Relaxed structures from a DFT study of a Si dangling bond (backed by three N) near the interface of Si3N4 on the polar faces of GaN

They can include metastable forms and reference structures, such as a clean host or a free molecule. Learned potentials proposed many of the starting structures, and made any amorphous part.

A reaction's end (Ga75H21N146Si50), relaxed in r2SCAN:
292
Lattice="11.4786 0 0 -0.4415 11.4701 0 -0.2932 -0.2245 23.9293" pbc="T T T"
H 7.533 10.411 0.025
N 6.917 2.284 0.64
N 0.056 6.661 0.559
N 9.265 4.456 0.769
N 6.22 4.9 0.775
N 5.29 8.091 0.848
N 2.175 8.891 0.84
N 10.509 9.685 0.846
N 4.303 11.111 0.767
N 1.653 0.467 0.876
N 10.071 1.299 0.904
N 3.828 2.71 0.855
N 0.809 3.582 0.872
N 3.084 5.781 0.864
N 8.31 7.396 0.948
N 7.429 10.503 1.023
Ga 6.514 0.369 1.331
Ga 4.815 6.242 1.303
Ga 0.347 1.697 1.437
Ga 8.797 2.563 1.369
Ga 1.819 7.054 1.366
Ga 10.147 7.877 1.368
Ga 0.824 10.212 1.408
Ga 3.338 0.901 1.476
Ga 2.584 4.1 1.484
Ga 11.022 4.904 1.471
Ga 7.882 5.599 1.494
Ga 7.007 8.685 1.533
Ga 3.938 9.346 1.489
Ga 9.245 11.051 1.484
Ga 5.537 3.243 1.664
N 6.543 0.283 3.313
N 4.845 6.331 3.33
N 10.124 7.866 3.332
N 3.474 0.969 3.424
N 0.384 1.774 3.433
N 8.74 2.565 3.366
N 2.587 4.026 3.429
N 10.989 4.851 3.386
N 7.889 5.592 3.414
N 1.715 7.109 3.353
N 7.004 8.658 3.445
N 3.928 9.389 3.405
N 0.82 10.141 3.387
N 9.22 10.936 3.438
N 5.633 3.28 3.517
Ga 1.682 0.464 4.027
Ga 10.092 1.274 4.012
Ga 0.822 3.535 4.048
Ga 9.219 4.316 4.032
Ga 3.058 5.832 3.973
Ga -0.031 6.626 4.036
Ga 8.361 7.385 4.024
Ga 5.243 8.095 4.036
Ga 2.136 8.885 4.024
Ga 10.544 9.656 4.028
Ga 7.44 10.467 4.016
Ga 4.365 11.189 4.033
Ga 7.015 2.018 4.054
Ga 3.856 2.74 4.106
Ga 6.12 5.09 4.059
N 3.037 5.82 5.946
N 1.698 0.464 5.996
N 10.095 1.249 5.988
N 7.004 1.997 5.991
N 3.896 2.753 6.031
N 0.821 3.534 5.997
N 9.223 4.301 5.975
N 6.122 5.054 5.99
N -0.055 6.601 5.981
N 8.349 7.371 5.966
N 5.235 8.105 5.976
N 2.142 8.889 5.973
N 10.541 9.657 5.979
N 7.437 10.438 5.968
N 4.357 11.177 5.984
Ga 6.556 0.216 6.636
Ga 3.453 0.965 6.647
Ga 0.386 1.745 6.642
Ga 8.773 2.512 6.617
Ga 5.671 3.265 6.622
Ga 2.58 4.049 6.633
Ga 10.991 4.809 6.618
Ga 7.892 5.582 6.585
Ga 4.788 6.321 6.613
Ga 1.726 7.099 6.597
Ga 10.11 7.89 6.622
Ga 7.005 8.643 6.581
Ga 3.908 9.385 6.602
Ga 0.82 10.158 6.644
Ga 9.215 10.93 6.611
N 7.883 5.575 8.516
N 1.722 7.091 8.537
N 7.001 8.632 8.523
N 3.901 9.364 8.543
N 6.547 0.196 8.585
N 3.455 0.968 8.595
N 0.397 1.733 8.615
N 8.762 2.504 8.563
N 5.67 3.245 8.564
N 2.583 4.027 8.584
N 10.998 4.797 8.565
N 4.791 6.297 8.555
N 10.112 7.906 8.567
N 0.825 10.151 8.61
N 9.216 10.912 8.575
Ga 9.209 4.309 9.139
Ga -0.048 6.607 9.15
Ga 8.337 7.361 9.134
Ga 5.24 8.091 9.142
Ga 10.092 1.228 9.202
Ga 6.995 1.983 9.201
Ga 3.901 2.753 9.233
Ga 6.133 5.025 9.166
Ga 3.017 5.809 9.211
Ga 2.144 8.858 9.22
Ga 7.45 10.399 9.196
Ga 4.321 11.14 9.193
Ga 1.714 0.447 9.294
Ga 0.838 3.518 9.259
Ga 10.549 9.683 9.29
N 8.346 7.369 11.046
N 10.07 1.233 11.139
N 9.199 4.334 11.057
N 6.145 4.978 11.111
N -0.062 6.629 11.066
N 5.252 8.043 11.073
N 4.279 11.085 11.124
N 6.994 1.951 11.163
N 3.901 2.751 11.183
N 3.006 5.8 11.152
N 2.154 8.817 11.168
N 7.435 10.385 11.159
N 1.726 0.426 11.272
N 0.831 3.522 11.255
N 10.559 9.735 11.32
Ga 6.482 0.144 11.718
Ga 8.777 2.554 11.687
Ga 10.959 4.86 11.657
Ga 7.873 5.612 11.721
Ga 4.801 6.247 11.697
Ga 10.091 7.893 11.74
Ga 7.002 8.58 11.707
Ga 3.934 9.272 11.749
Ga 5.674 3.211 11.779
Ga 1.669 7.042 11.818
Ga 3.496 0.958 11.877
Ga 0.354 1.702 11.856
Ga 2.61 4.049 11.928
Ga 9.132 10.99 11.871
Ga 0.94 10.094 11.987
H 0.208 1.496 13.393
N 6.114 -0.029 13.549
H 3.783 1.117 13.453
N 8.943 2.924 13.535
N 10.783 5.177 13.587
N 8.074 5.739 13.64
N 5.027 6.084 13.585
N 9.981 7.796 13.635
N 6.986 8.26 13.592
N 1.38 7.103 13.742
N 4.068 8.65 13.725
N 2.975 4.266 13.796
N 9.03 -0.041 13.912
N 5.602 3.115 13.869
N 1.62 9.794 13.893
H -0.012 4.52 13.994
H 6.576 3.366 14.082
Si 9.146 4.537 14.084
Si 8.389 7.381 14.149
H 4.261 9.588 14.112
Si 5.497 7.588 14.183
Si 4.581 4.635 14.345
Si -0.241 6.811 14.271
H 0.495 2.647 14.406
H 9.347 10.932 14.447
Si 2.389 8.305 14.451
Si 5.622 1.307 14.572
Si 6.973 11.134 14.614
Si 8.854 1.677 14.682
N 0.589 3.377 15.118
Si 0.942 10.559 15.184
N 7.283 1.336 15.28
Si 2.201 3.899 15.262
N 1.579 0.761 15.479
N 10.701 10.593 15.536
N 9.214 4.257 15.749
N 10.152 1.793 15.839
N 4.67 0.443 15.892
N 3.393 2.74 15.853
N 5.674 7.615 15.894
N 8.432 7.773 15.861
N 6.595 10.126 15.92
N -0.438 6.727 16.019
Si 10.659 3.419 16.136
N 4.739 4.835 16.071
N 2.8 8.009 16.129
Si -0.059 0.738 16.178
Si 3.05 1.175 16.281
H 9.034 5.027 16.381
N 1.971 5.245 16.396
Si 7.021 8.53 16.441
N 1.258 9.932 16.806
Si 9.724 7.454 16.933
Si 4.355 7.922 16.87
Si 5.265 10.829 16.893
Si 4.581 3.347 16.967
H 6.443 2.027 17.054
Si 0.508 5.746 17.137
Si 3.472 5.394 17.181
Si -0.401 10.081 17.159
N 4.218 9.564 17.497
N -0.346 4.198 17.562
Si 2.486 9.137 17.565
N 5.713 2.334 17.702
N -0.096 0.201 17.855
N 2.627 1.377 17.935
N 10.235 8.854 17.881
H 9.001 2.13 18.048
H 6.742 5.676 18.035
N 6.825 0.06 18.15
N 9.279 6.299 18.144
N 4.013 6.725 18.079
N 3.581 4.029 18.203
N 7.061 8.695 18.153
H 2.06 0.65 18.348
N 0.507 6.777 18.556
N 9.725 2.148 18.764
Si 7.352 10.306 18.856
Si 2.776 2.762 18.953
Si 10.16 3.846 18.982
Si 7.87 5.709 18.983
Si 5.886 1.214 19.114
Si 10.404 0.645 19.174
N 2.051 8.867 19.301
Si 10.499 6.459 19.373
N 8.972 10.667 19.401
N 8.499 4.219 19.533
Si 10.079 9.278 19.588
Si 6.491 8.059 19.721
Si 4.093 6.373 19.809
N 4.947 -0.109 19.929
Si 1.472 7.323 19.916
N 1.407 3.09 19.954
N 3.948 2.345 20.13
N 10.982 4.939 20.054
N 2.439 5.937 20.231
N 6.456 2.366 20.329
N 5.14 5.091 20.339
N 7.435 6.755 20.329
N 9.836 7.759 20.291
N 4.851 7.941 20.251
N 6.654 9.699 20.309
N 2.154 0.355 20.48
N -0.065 9.923 20.543
Si 1.155 4.69 20.621
Si 1.694 10.093 20.556
Si 7.96 3.037 20.721
Si 3.797 0.766 20.779
N 10.973 1.087 20.812
Si 5.099 3.411 20.776
Si 4.757 9.709 20.781
H 5.906 5.53 20.858
Si 1.141 1.655 20.975
H -0.455 10.715 21.062
Si 8.673 7.33 21.49
N 0.633 7.408 21.564
H 0.074 8.26 21.558
Si 9.537 1.622 21.707
N 3.096 9.828 21.658
Si 7.252 10.046 21.913
N 8.422 0.209 22.133
N 7.564 3.878 22.305
N 0.812 4.846 22.34
N 8.166 8.686 22.348
N 9.553 5.997 22.381
N 5.504 10.11 22.384
H 7.627 0.73 22.513
N 4.043 0.86 22.469
N 1.721 2.304 22.504
N 4.796 3.375 22.491
N 10.257 3.029 22.587
Si -0.15 6.242 22.669
Si 9.105 4.36 22.938
Si 4.01 10.761 22.934
Si 3.466 2.34 23.047
Si 0.455 3.344 23.079
Si 6.255 3.506 23.385
H 1.925 8.67 23.746
H 5.043 7.981 23.762
H 10.114 9.502 23.758
H 7.971 7.314 23.862

A reaction's end (Ga75H21N146Si50), relaxed in r2SCAN:
292
Lattice="11.4786 0 0 -0.4415 11.4701 0 -0.2932 -0.2245 23.9293" pbc="T T T"
H 7.245 10.302 0.023
N 10.16 1.232 0.445
N 0.033 6.629 0.545
N 9.184 4.405 0.687
N 1.686 0.433 0.84
N 6.993 1.966 0.797
N 3.839 2.714 0.84
N 0.762 3.567 0.837
N 6.132 4.981 0.765
N 2.167 8.857 0.831
N 10.539 9.636 0.783
N 4.303 11.091 0.782
N 3.058 5.777 0.864
N 8.304 7.356 0.927
N 5.265 8.079 0.893
N 7.418 10.404 1.012
Ga 8.738 2.499 1.252
Ga 10.135 7.84 1.348
Ga 9.233 10.973 1.317
Ga 6.529 0.274 1.448
Ga 0.403 1.679 1.359
Ga 5.692 3.172 1.409
Ga 10.951 4.875 1.42
Ga 4.752 6.262 1.414
Ga 1.784 7.03 1.365
Ga 0.841 10.183 1.386
Ga 3.372 0.902 1.455
Ga 2.583 4.087 1.465
Ga 7.846 5.561 1.46
Ga 3.917 9.339 1.492
Ga 6.999 8.615 1.559
N 0.356 1.742 3.337
N 8.796 2.505 3.27
N 10.967 4.833 3.34
N 10.106 7.847 3.31
N 9.22 10.938 3.297
N 6.533 0.197 3.401
N 3.473 0.949 3.405
N 5.654 3.261 3.369
N 2.57 4.003 3.407
N 7.875 5.55 3.38
N 4.815 6.317 3.384
N 1.693 7.09 3.351
N 3.909 9.365 3.411
N 0.815 10.124 3.36
N 7.002 8.613 3.462
Ga 1.681 0.451 3.988
Ga 10.091 1.238 3.991
Ga 7.012 1.997 3.96
Ga 3.901 2.735 4.028
Ga 0.803 3.51 3.998
Ga 9.211 4.268 3.982
Ga 6.102 5.03 4.02
Ga 3.024 5.807 3.983
Ga -0.052 6.603 4.016
Ga 8.352 7.336 4.016
Ga 2.122 8.863 4.021
Ga 10.531 9.647 3.975
Ga 7.456 10.428 4.006
Ga 5.229 8.084 4.057
Ga 4.344 11.158 4.055
N 7.007 1.988 5.931
N 9.215 4.275 5.933
N 3.022 5.806 5.948
N 10.528 9.648 5.935
N 1.687 0.458 5.96
N 10.093 1.224 5.955
N 3.902 2.744 5.978
N 0.809 3.511 5.954
N 6.115 5.033 5.961
N -0.066 6.583 5.962
N 8.343 7.345 5.957
N 5.226 8.096 5.991
N 2.13 8.876 5.969
N 7.454 10.415 5.958
N 4.343 11.16 5.999
Ga 6.56 0.209 6.599
Ga 3.446 0.966 6.622
Ga 0.38 1.732 6.624
Ga 8.763 2.493 6.586
Ga 5.673 3.244 6.592
Ga 2.576 4.024 6.6
Ga 10.98 4.789 6.591
Ga 7.884 5.553 6.564
Ga 4.784 6.3 6.6
Ga 1.712 7.086 6.594
Ga 10.103 7.879 6.601
Ga 7.004 8.625 6.576
Ga 3.894 9.371 6.612
Ga 0.809 10.152 6.621
Ga 9.216 10.912 6.609
N 8.759 2.497 8.539
N 5.667 3.237 8.544
N 10.993 4.791 8.543
N 7.88 5.566 8.501
N 4.788 6.289 8.546
N 1.718 7.089 8.535
N 6.997 8.628 8.52
N 6.548 0.195 8.56
N 3.446 0.968 8.577
N 0.389 1.728 8.597
N 2.577 4.019 8.559
N 10.109 7.905 8.551
N 3.892 9.357 8.551
N 0.817 10.149 8.592
N 9.215 10.91 8.57
Ga 9.205 4.301 9.129
Ga -0.054 6.601 9.139
Ga 8.335 7.355 9.121
Ga 5.234 8.083 9.141
Ga 10.086 1.228 9.196
Ga 6.993 1.979 9.189
Ga 3.897 2.751 9.217
Ga 0.833 3.515 9.242
Ga 6.129 5.018 9.157
Ga 3.013 5.801 9.199
Ga 2.134 8.86 9.223
Ga 7.444 10.398 9.188
Ga 4.318 11.142 9.176
Ga 1.707 0.443 9.284
Ga 10.546 9.68 9.284
N 8.346 7.377 11.036
N 10.064 1.243 11.136
N 9.199 4.341 11.052
N 6.142 4.985 11.108
N 3.006 5.802 11.145
N -0.059 6.635 11.058
N 5.246 8.047 11.077
N 4.277 11.094 11.112
N 6.994 1.961 11.157
N 3.897 2.757 11.172
N 0.828 3.527 11.24
N 2.146 8.833 11.18
N 7.43 10.394 11.156
N 1.719 0.429 11.268
N 10.555 9.743 11.318
Ga 6.477 0.155 11.715
Ga 8.774 2.564 11.698
Ga 10.961 4.868 11.654
Ga 7.872 5.623 11.716
Ga 4.798 6.252 11.705
Ga 10.093 7.898 11.733
Ga 6.999 8.587 11.703
Ga 5.669 3.218 11.776
Ga 1.676 7.051 11.817
Ga 3.933 9.283 11.751
Ga 3.491 0.965 11.864
Ga 0.351 1.712 11.854
Ga 2.604 4.053 11.925
Ga 9.127 11 11.868
Ga 0.93 10.104 12.011
H 3.77 1.12 13.446
H 0.207 1.519 13.391
N 6.103 -0.013 13.546
N 8.946 2.948 13.551
N 10.794 5.198 13.586
N 8.082 5.774 13.633
N 5.013 6.099 13.601
N 9.998 7.818 13.63
N 6.984 8.28 13.593
N 1.403 7.123 13.74
N 4.059 8.677 13.744
N 2.951 4.27 13.799
N 9.026 -0.012 13.933
N 5.579 3.13 13.864
H -0.014 4.533 14.004
N 1.568 9.811 13.96
H 6.551 3.378 14.087
Si 9.15 4.57 14.082
Si 8.402 7.417 14.149
H 4.264 9.615 14.125
Si 5.496 7.606 14.195
Si -0.217 6.834 14.266
Si 4.557 4.644 14.355
H 0.446 2.655 14.452
Si 2.385 8.332 14.482
H 9.324 10.961 14.481
Si 5.594 1.32 14.572
Si 6.96 11.166 14.617
Si 8.834 1.709 14.71
N 0.551 3.394 15.152
N 7.254 1.366 15.276
Si 2.175 3.899 15.267
Si 0.894 10.592 15.253
N 1.519 0.799 15.505
N 9.203 4.323 15.749
N 10.669 10.637 15.679
N 3.367 2.73 15.848
N 4.655 0.448 15.903
N 10.095 1.83 15.909
N 5.694 7.641 15.906
N 8.47 7.853 15.857
N 6.59 10.166 15.927
N -0.386 6.784 16.016
N 4.71 4.824 16.087
Si 10.613 3.454 16.174
N 2.805 8.035 16.171
Si -0.104 0.798 16.282
Si 3.019 1.168 16.279
H 9.044 5.112 16.361
N 1.954 5.248 16.398
Si 7.039 8.58 16.443
Si 9.806 7.578 16.899
Si 4.376 7.919 16.902
N 1.289 10.021 16.896
Si 5.271 10.856 16.919
Si 4.539 3.332 16.98
H 6.423 2.051 17.063
Si 3.449 5.385 17.203
Si 0.502 5.745 17.154
Si -0.363 10.191 17.3
N 4.249 9.569 17.532
N 11.074 4.202 17.614
Si 2.511 9.16 17.604
N 5.696 2.351 17.719
H 6.811 6.038 17.84
N 2.593 1.343 17.928
N 10.304 8.909 17.943
N -0.145 0.309 18.005
N 9.398 6.428 18.09
N 4.065 6.689 18.102
N 6.856 0.112 18.174
N 3.497 3.993 18.198
N 7.087 8.759 18.155
H 2.046 0.603 18.341
N 0.607 6.74 18.59
H 8.743 2.13 18.653
Si 7.927 5.983 18.797
Si 2.672 2.722 18.936
Si 7.373 10.352 18.883
N 9.643 2.197 19.122
Si 10.063 3.878 19.053
Si 5.916 1.266 19.152
N 8.356 4.417 19.337
N 2.109 8.842 19.338
Si 10.363 0.677 19.421
Si 10.568 6.504 19.374
N 8.98 10.664 19.506
Si 10.112 9.288 19.647
Si 6.504 8.117 19.722
Si 4.278 6.268 19.826
Si 1.607 7.26 19.944
N 4.978 -0.073 19.953
N 1.297 3.019 19.965
N 3.812 2.293 20.123
N 10.929 4.969 20.078
N 5.429 4.894 20.169
N 2.567 5.852 20.274
N 7.5 6.853 20.25
N 9.901 7.763 20.32
N 4.896 7.916 20.275
N 6.641 9.747 20.32
N 6.401 2.466 20.37
Si 7.117 4.029 20.439
N 2.143 0.312 20.511
Si 1.125 4.646 20.614
N -0.027 9.882 20.601
Si 1.719 10.057 20.586
Si 3.777 0.733 20.798
Si 4.896 3.36 20.757
Si 4.782 9.729 20.806
N 10.989 0.93 21.138
Si 1.131 1.591 21.056
H -0.387 10.695 21.116
Si 8.696 7.365 21.473
H 0.166 8.227 21.524
N 0.707 7.362 21.565
N 3.139 9.87 21.68
Si 7.262 10.088 21.919
N 8.364 0.28 22.149
N 7.364 4.296 22.177
N 0.775 4.824 22.324
N 8.207 8.74 22.323
N 4.518 3.632 22.416
N 9.548 6.021 22.366
N 5.531 10.141 22.407
H 7.564 0.819 22.502
N 4.079 0.934 22.475
Si 9.804 1.254 22.501
N 1.676 2.296 22.539
N 10.121 3.03 22.522
H 5.497 6.117 22.565
Si -0.161 6.233 22.651
Si 8.97 4.392 22.839
Si 5.787 4.719 22.944
Si 3.429 2.401 23.048
Si 0.381 3.348 23.045
Si 4.052 10.823 22.962
H 1.932 8.631 23.738
H 10.174 9.396 23.691
H 7.957 7.286 23.846
H 5.01 7.91 23.803

A reaction's end (Ga75H21N146Si50), relaxed in r2SCAN:
292
Lattice="11.4786 0 0 -0.4415 11.4701 0 -0.2932 -0.2245 23.9293" pbc="T T T"
H 7.233 10.326 0.024
N 10.176 1.229 0.442
N 0.077 6.61 0.527
N 9.181 4.409 0.65
N 5.939 5.061 0.73
N 3.221 5.72 0.746
N 6.987 2.008 0.764
N 3.807 2.671 0.845
N 2.202 8.839 0.814
N 10.545 9.618 0.772
N 4.311 11.103 0.787
N 1.695 0.404 0.862
N 0.79 3.575 0.852
N 8.299 7.364 0.89
N 5.274 8.104 0.977
N 7.424 10.431 1.01
Ga 8.741 2.511 1.238
Ga 5.671 3.235 1.342
Ga 7.737 5.555 1.304
Ga 1.849 6.995 1.285
Ga 10.138 7.817 1.324
Ga 9.247 10.971 1.308
Ga 6.533 0.31 1.436
Ga 0.417 1.668 1.357
Ga 10.945 4.868 1.413
Ga 0.847 10.151 1.382
Ga 3.376 0.878 1.485
Ga 2.605 4.059 1.481
Ga 3.932 9.365 1.511
Ga 4.808 6.333 1.642
Ga 7.023 8.639 1.564
N 0.365 1.736 3.334
N 8.799 2.502 3.252
N 5.65 3.262 3.345
N 10.968 4.827 3.328
N 7.852 5.547 3.293
N 1.732 7.059 3.284
N 10.114 7.835 3.288
N 9.232 10.936 3.289
N 6.538 0.205 3.391
N 3.474 0.946 3.424
N 2.579 4.017 3.408
N 3.916 9.375 3.428
N 0.822 10.102 3.357
N 4.797 6.335 3.522
N 7.013 8.62 3.469
Ga 7.009 2.006 3.945
Ga 9.192 4.281 3.941
Ga 1.682 0.436 3.99
Ga 10.095 1.239 3.982
Ga 3.913 2.735 4.028
Ga 0.802 3.505 3.992
Ga 6.123 5.012 4.025
Ga -0.034 6.597 3.982
Ga 8.351 7.312 3.983
Ga 2.132 8.844 4.008
Ga 10.532 9.635 3.965
Ga 7.466 10.438 4.002
Ga 3.008 5.799 4.05
Ga 5.245 8.123 4.102
Ga 4.354 11.168 4.067
N 10.096 1.224 5.946
N 7.009 1.989 5.921
N 0.814 3.508 5.946
N 9.215 4.279 5.904
N -0.052 6.583 5.934
N 8.347 7.337 5.935
N 10.531 9.643 5.925
N 1.69 0.451 5.96
N 3.904 2.745 5.978
N 6.123 5.028 5.965
N 3.017 5.801 5.985
N 5.236 8.106 6.021
N 2.135 8.864 5.959
N 7.46 10.418 5.954
N 4.349 11.161 6.006
Ga 6.567 0.212 6.601
Ga 3.448 0.965 6.623
Ga 0.381 1.728 6.619
Ga 8.766 2.497 6.572
Ga 5.678 3.241 6.596
Ga 2.576 4.014 6.616
Ga 10.98 4.789 6.571
Ga 7.892 5.552 6.561
Ga 4.795 6.299 6.606
Ga 1.709 7.087 6.609
Ga 10.107 7.871 6.584
Ga 7.022 8.627 6.579
Ga 3.894 9.375 6.622
Ga 0.811 10.143 6.614
Ga 9.222 10.912 6.604
N 8.763 2.498 8.527
N 5.67 3.236 8.545
N 10.996 4.791 8.527
N 7.885 5.566 8.497
N 1.719 7.089 8.543
N 10.114 7.901 8.537
N 7.006 8.628 8.521
N 6.553 0.195 8.561
N 3.449 0.966 8.577
N 0.392 1.728 8.591
N 2.58 4.016 8.567
N 4.794 6.288 8.55
N 3.893 9.358 8.557
N 0.821 10.145 8.585
N 9.22 10.909 8.564
Ga 9.211 4.301 9.123
Ga -0.053 6.599 9.138
Ga 8.342 7.354 9.121
Ga 5.241 8.084 9.141
Ga 10.089 1.228 9.19
Ga 6.999 1.98 9.189
Ga 3.902 2.748 9.224
Ga 0.834 3.514 9.241
Ga 6.135 5.016 9.16
Ga 3.019 5.8 9.203
Ga 2.137 8.86 9.23
Ga 7.45 10.399 9.19
Ga 4.323 11.143 9.181
Ga 1.709 0.44 9.28
Ga 10.55 9.677 9.279
N 9.204 4.341 11.046
N 8.351 7.377 11.034
N 10.067 1.242 11.129
N 6.147 4.984 11.11
N 3.011 5.802 11.147
N -0.055 6.634 11.056
N 5.252 8.048 11.077
N 4.283 11.095 11.116
N 6.999 1.961 11.156
N 3.902 2.755 11.175
N 0.832 3.527 11.237
N 2.151 8.832 11.182
N 7.433 10.395 11.157
N 1.719 0.425 11.259
N 10.559 9.741 11.313
Ga 6.48 0.157 11.722
Ga 8.78 2.565 11.694
Ga 10.966 4.867 11.653
Ga 7.877 5.623 11.716
Ga 4.804 6.253 11.708
Ga 10.097 7.897 11.733
Ga 7.004 8.587 11.705
Ga 0.355 1.709 11.849
Ga 5.673 3.216 11.78
Ga 1.68 7.049 11.818
Ga 3.938 9.283 11.755
Ga 3.489 0.962 11.87
Ga 2.61 4.051 11.927
Ga 9.131 11 11.867
Ga 0.934 10.103 12.011
H 3.729 1.107 13.444
H 0.211 1.518 13.386
N 8.954 2.949 13.544
N 6.11 0.001 13.555
N 10.8 5.198 13.583
N 8.088 5.775 13.631
N 5.022 6.103 13.603
N 10.003 7.818 13.63
N 6.99 8.284 13.595
N 1.409 7.12 13.74
N 4.066 8.679 13.746
N 2.961 4.276 13.8
N 9.033 -0.012 13.929
N 5.589 3.133 13.871
H -0.008 4.533 14.001
N 1.576 9.806 13.958
H 6.561 3.386 14.089
Si 9.157 4.57 14.079
H 4.267 9.616 14.13
Si 8.406 7.419 14.152
Si 5.503 7.611 14.2
Si -0.212 6.833 14.264
H 0.463 2.656 14.446
Si 4.565 4.651 14.36
Si 2.392 8.327 14.486
H 9.333 10.961 14.477
Si 5.621 1.332 14.593
Si 6.969 11.169 14.625
Si 8.848 1.71 14.705
N 0.563 3.397 15.146
Si 0.904 10.589 15.25
N 7.274 1.371 15.285
Si 2.186 3.903 15.269
N 1.531 0.797 15.498
N 9.212 4.319 15.744
N 10.678 10.636 15.669
N 3.379 2.735 15.848
N 4.67 0.464 15.911
N 10.11 1.829 15.898
N 5.7 7.649 15.91
N 8.473 7.855 15.859
N 6.603 10.179 15.943
N -0.382 6.778 16.012
N 4.714 4.835 16.091
Si 10.624 3.451 16.165
N 2.811 8.028 16.175
Si -0.093 0.795 16.274
Si 3.031 1.172 16.272
H 9.051 5.105 16.36
N 1.962 5.248 16.4
Si 7.044 8.588 16.45
Si 9.811 7.574 16.897
Si 4.384 7.917 16.914
N 1.292 10.017 16.892
Si 5.279 10.869 16.938
Si 4.551 3.342 16.982
H 6.454 2.074 17.117
Si 0.506 5.739 17.149
Si 3.453 5.389 17.216
Si -0.361 10.187 17.291
N 4.249 9.573 17.526
N 11.08 4.194 17.609
Si 2.518 9.162 17.602
N 5.709 2.381 17.745
H 6.801 6.072 17.831
N 2.593 1.333 17.918
N 10.309 8.904 17.935
N -0.143 0.305 17.996
N 9.403 6.421 18.085
N 4.075 6.689 18.12
N 6.815 0.131 18.207
N 3.5 3.99 18.199
N 7.084 8.767 18.161
H 2.032 0.597 18.321
H 8.732 2.117 18.629
N 0.605 6.729 18.586
Si 7.922 5.983 18.778
Si 2.711 2.7 18.935
Si 7.351 10.367 18.89
Si 10.04 3.872 19.03
N 9.63 2.189 19.103
Si 5.823 1.297 19.201
N 8.327 4.401 19.272
N 2.113 8.836 19.337
Si 10.348 0.667 19.4
Si 10.572 6.485 19.371
N 8.973 10.656 19.491
Si 10.11 9.281 19.637
Si 6.513 8.114 19.726
Si 4.293 6.264 19.864
Si 1.614 7.251 19.928
N 4.962 -0.131 19.976
N 3.928 2.229 20.039
N 1.369 3 20
N 10.932 4.939 20.073
N 5.427 4.885 20.204
N 7.511 6.842 20.246
N 2.562 5.838 20.256
N 9.913 7.752 20.313
N 4.904 7.919 20.277
N 6.649 9.739 20.333
N 6.369 2.458 20.45
Si 7.111 4.001 20.404
N 2.141 0.298 20.508
Si 1.148 4.63 20.606
N -0.028 9.869 20.598
Si 1.72 10.039 20.593
Si 3.774 0.705 20.796
Si 4.858 3.385 20.842
Si 4.783 9.703 20.822
Si 1.109 1.56 21.045
N 10.972 0.913 21.104
H -0.39 10.683 21.107
Si 8.711 7.356 21.465
H 0.172 8.208 21.515
N 0.726 7.351 21.553
N 3.128 9.844 21.706
Si 7.269 10.076 21.925
N 7.592 4.145 22.067
N 8.38 0.267 22.159
N 0.82 4.803 22.326
N 8.223 8.728 22.322
N 4.141 3.676 22.391
N 9.598 6.02 22.352
N 5.536 10.132 22.422
H 7.581 0.803 22.518
N 4.074 0.925 22.472
Si 9.828 1.238 22.495
N 10.209 3.004 22.537
N 1.595 2.189 22.572
H 7.024 3.5 22.614
Si -0.123 6.22 22.633
Si 9.091 4.377 22.805
Si 4.051 10.807 22.964
Si 3.305 2.317 23.063
Si 0.4 3.325 23.055
Si 4.415 5.282 23.136
H 1.988 8.658 23.722
H 10.18 9.384 23.68
H 7.949 7.359 23.817
H 4.978 7.787 23.884
